Relaxed structures: C2/m As2Te3(201) on R-3m RbErO2(10-14)

2 cells of As2Te3(201) on 4 of RbErO2(10-14), with [010] along [3-2-1-1]; the film is strained by +4.2% and −3.8% in the plane and −0.9% along its normal. The learned potential PET-MAD placed the film on the substrate, for up to three pairs of terminations. DFT then relaxed up to 6 Å on each side of the interface, with the rest of the substrate held and the rest of the film rigid, and the same atoms of each slab alone.

The interface (32 As, 32 Er, 64 O, 32 Rb and 48 Te atoms), relaxed in r2SCAN+rVV10:
208
Lattice="3.4247 7.5799 0 -10.2743 7.5799 0 0 0 56" pbc="T T F"
Rb -5.13 4.24 6.869
Rb -1.705 4.24 6.869
Rb 1.72 4.24 6.869
Rb -5.13 11.82 6.869
O -6.853 6.588 7.173
O -3.428 6.588 7.173
O -0.004 6.588 7.173
O -6.853 14.168 7.173
Er -8.564 7.983 7.443
Er -5.139 7.983 7.443
Er -1.714 7.983 7.443
Er 1.711 7.983 7.443
O -0.002 1.973 7.551
O -6.852 9.553 7.551
O -3.427 9.553 7.551
O -0.002 9.553 7.551
O -8.563 8.156 9.626
O -5.138 8.156 9.626
O -1.713 8.156 9.626
O 1.711 8.156 9.626
Er -0.001 2.123 9.834
Rb -6.847 5.798 9.833
Rb -3.422 5.798 9.833
Rb 0.003 5.798 9.833
Er -6.85 9.703 9.834
Er -3.426 9.703 9.834
Er -0.001 9.703 9.834
Rb -6.847 13.377 9.833
O -1.714 3.577 10.12
O -8.563 11.157 10.12
O -5.138 11.157 10.12
O -1.714 11.157 10.12
O 0 2.153 12.181
O -6.849 9.733 12.181
O -3.425 9.733 12.181
O 0 9.733 12.181
Er -1.712 3.633 12.435
Rb -8.562 7.423 12.435
Rb -5.137 7.423 12.435
Rb -1.712 7.423 12.435
Rb 1.712 7.423 12.435
Er -8.562 11.213 12.435
Er -5.137 11.213 12.435
Er -1.712 11.213 12.435
O -6.85 5.113 12.688
O -3.425 5.113 12.688
O 0 5.113 12.688
O -6.849 12.693 12.688
O -1.712 3.7 14.711
O -8.562 11.28 14.711
O -5.137 11.28 14.711
O -1.712 11.28 14.711
Rb 0 1.39 14.965
Er -6.85 5.18 14.965
Er -3.425 5.18 14.965
Er 0 5.18 14.965
Rb -6.849 8.97 14.965
Rb -3.425 8.97 14.965
Rb 0 8.97 14.965
Er -6.849 12.76 14.965
O -8.562 6.66 15.219
O -5.137 6.66 15.219
O -1.712 6.66 15.219
O 1.712 6.66 15.219
O -6.85 5.248 17.241
O -3.425 5.248 17.241
O 0 5.248 17.241
O -6.849 12.828 17.241
Rb -1.712 2.938 17.495
Er -8.562 6.728 17.495
Er -5.137 6.728 17.495
Er -1.712 6.728 17.495
Er 1.712 6.728 17.495
Rb -8.562 10.518 17.495
Rb -5.137 10.518 17.495
Rb -1.712 10.518 17.495
O 0 0.628 17.749
O -6.849 8.208 17.749
O -3.425 8.208 17.749
O 0 8.208 17.749
O -8.562 6.795 19.772
O -5.137 6.795 19.772
O -1.712 6.795 19.772
O 1.712 6.795 19.772
Er 0 0.695 20.025
Rb -3.425 4.485 20.025
Rb 0 4.485 20.025
Er -6.849 8.275 20.025
Er -3.425 8.275 20.025
Er 0 8.275 20.025
Rb -6.849 12.065 20.025
Rb -3.425 12.065 20.025
O -1.712 2.175 20.279
O -8.562 9.755 20.279
O -5.137 9.755 20.279
O -1.712 9.755 20.279
O 0.002 0.769 22.308
O -6.865 8.344 22.306
O -3.429 8.351 22.3
O -0.001 8.354 22.291
Er -8.57 9.806 22.532
Er -1.728 2.216 22.554
Rb -5.121 6.079 22.58
Rb -1.716 6.128 22.596
Rb 1.683 6.106 22.567
Er -5.138 9.783 22.574
Er -1.71 9.769 22.57
Rb -5.138 13.669 22.626
O -3.435 3.721 22.799
O -0.019 3.74 22.769
O -6.842 11.32 22.813
O -3.436 11.301 22.851
O -1.716 2.361 24.802
O -8.598 9.926 24.755
O -5.163 9.908 24.797
O -1.702 9.886 24.83
Er -3.42 3.862 24.946
Er -0.023 3.902 24.912
Er -3.373 11.332 25.008
Er -6.929 11.374 24.969
Rb -0.083 0.219 25.23
O -5.165 5.196 25.177
O 1.712 5.236 25.152
O -1.728 5.254 25.201
Rb -6.811 7.623 25.307
Rb -3.396 7.614 25.532
O -5.134 12.753 25.537
Rb 0.021 7.628 25.712
Te -5.601 13.404 27.648
Te -7.464 9.864 27.953
Te -3.474 10.181 28.425
Te -5.2 6.405 28.474
Te -2.938 3.037 29.215
Te -1.218 6.816 29.244
As 2.763 6.917 29.267
As 0.83 3.209 29.35
As -7.458 7.398 29.724
As -5.702 11.228 29.668
As -5.466 4.194 30.3
As -3.78 7.97 30.271
Te 0.493 1.124 31.034
As -1.729 4.763 31.013
As 0.005 8.554 30.976
Te -8.039 12.471 30.987
Te -5.97 9.075 31.506
Te -4.245 12.89 31.549
Te -3.869 5.777 32.16
Te -2.126 9.578 32.16
Te -1.935 2.574 33.502
Te -0.223 6.364 33.502
Te -8.418 10.506 34.149
Te -6.705 14.296 34.149
As -4.042 3.565 34.704
As -2.33 7.355 34.704
Te -6.205 7.046 34.891
Te -4.493 10.836 34.891
As -0.32 4.029 35.407
As 1.392 7.819 35.407
As -8.679 8.355 35.965
As -6.967 12.145 35.965
Te -2.801 5.343 36.465
Te -1.089 9.133 36.465
As -6.666 5.02 36.643
As -4.954 8.81 36.643
Te -0.575 1.882 37.224
Te 1.138 5.671 37.224
Te -7.042 9.815 37.871
Te -5.33 13.605 37.871
Te -5.077 6.511 39.134
Te -3.364 10.301 39.134
Te -2.997 3.073 39.781
Te -1.285 6.863 39.781
As -7.183 7.501 40.336
As -5.471 11.291 40.336
Te 0.928 3.403 40.523
Te 2.64 7.193 40.523
As -5.174 4.176 41.039
As -3.461 7.966 41.039
As -1.546 4.712 41.596
As 0.166 8.502 41.596
Te -5.942 9.279 42.097
Te -4.229 13.069 42.097
As 0.467 1.377 42.275
As 2.18 5.167 42.275
Te -3.716 5.818 42.856
Te -2.003 9.608 42.856
Te -1.621 2.382 43.503
Te 0.091 6.171 43.503
Te -8.274 10.52 44.795
Te -6.562 14.31 44.795
Te -6.185 7.194 45.384
Te -4.473 10.984 45.384
Te -3.958 3.809 46.011
As -0.106 3.922 46.02
Te -2.245 7.599 46.011
As 1.607 7.712 46.02
As -8.338 8.232 46.683
As -6.626 12.022 46.683
As -6.417 5.016 47.235
As -4.705 8.806 47.235
As -2.688 5.556 47.699
As -0.976 9.346 47.699
Te -0.629 1.906 47.771
Te 1.083 5.696 47.771
Te -6.886 9.858 48.516
Te -5.173 13.648 48.516
Te -4.697 6.504 49.05
Te -2.984 10.294 49.05

The strained slab of C2/m As2Te3(201) alone (32 As and 48 Te atoms), relaxed in r2SCAN+rVV10:
80
Lattice="3.4247 7.5799 0 -10.2743 7.5799 0 0 0 34.56" pbc="T T F"
Te -7.535 9.886 6.64
Te -5.822 13.675 6.64
Te -5.276 6.506 7.22
Te -3.564 10.296 7.219
As 0.778 3.231 8.036
As 2.491 7.02 8.036
Te -3.025 3.149 8.053
Te -1.312 6.939 8.052
As -7.488 7.574 8.432
As -5.775 11.363 8.431
As -5.554 4.36 9.05
As -3.841 8.15 9.05
Te 0.403 1.147 9.739
Te 2.115 4.937 9.739
As -1.826 4.902 9.814
As -0.115 8.693 9.814
Te -6.068 9.208 10.289
Te -4.357 12.998 10.289
Te -3.976 5.887 10.967
Te -2.264 9.678 10.968
Te -2.021 2.638 12.285
Te -0.308 6.428 12.285
Te -8.503 10.57 12.933
Te -6.791 14.36 12.933
As -4.127 3.628 13.488
As -2.415 7.418 13.488
Te -6.291 7.11 13.675
Te -4.578 10.9 13.675
As -0.405 4.093 14.191
As 1.307 7.883 14.191
As -8.765 8.419 14.748
As -7.052 12.209 14.748
Te -2.886 5.407 15.249
Te -1.174 9.197 15.249
As -6.751 5.084 15.426
As -5.039 8.874 15.426
Te -0.66 1.946 16.008
Te 1.052 5.735 16.008
Te -7.127 9.879 16.655
Te -5.415 13.669 16.655
Te -5.162 6.575 17.917
Te -3.449 10.365 17.917
Te -3.082 3.137 18.565
Te -1.37 6.927 18.565
As -7.268 7.565 19.12
As -5.556 11.355 19.12
Te 0.843 3.467 19.306
Te 2.555 7.257 19.306
As -5.259 4.239 19.823
As -3.546 8.03 19.823
As -1.631 4.775 20.38
As 0.081 8.565 20.38
Te -6.027 9.343 20.881
Te -4.315 13.133 20.881
As 0.382 1.44 21.058
As 2.094 5.23 21.058
Te -3.801 5.882 21.64
Te -2.088 9.672 21.64
Te -1.706 2.446 22.287
Te 0.006 6.235 22.287
Te -8.36 10.584 23.579
Te -6.647 14.374 23.579
Te -6.27 7.258 24.168
Te -4.558 11.047 24.168
Te -4.043 3.873 24.795
As -0.191 3.986 24.804
Te -2.331 7.663 24.795
As 1.522 7.776 24.804
As -8.423 8.296 25.467
As -6.711 12.086 25.467
As -6.503 5.08 26.018
As -4.79 8.87 26.018
As -2.773 5.62 26.483
As -1.061 9.41 26.483
Te -0.715 1.97 26.555
Te 0.998 5.76 26.555
Te -6.971 9.922 27.3
Te -5.259 13.711 27.3
Te -4.782 6.568 27.834
Te -3.069 10.358 27.834
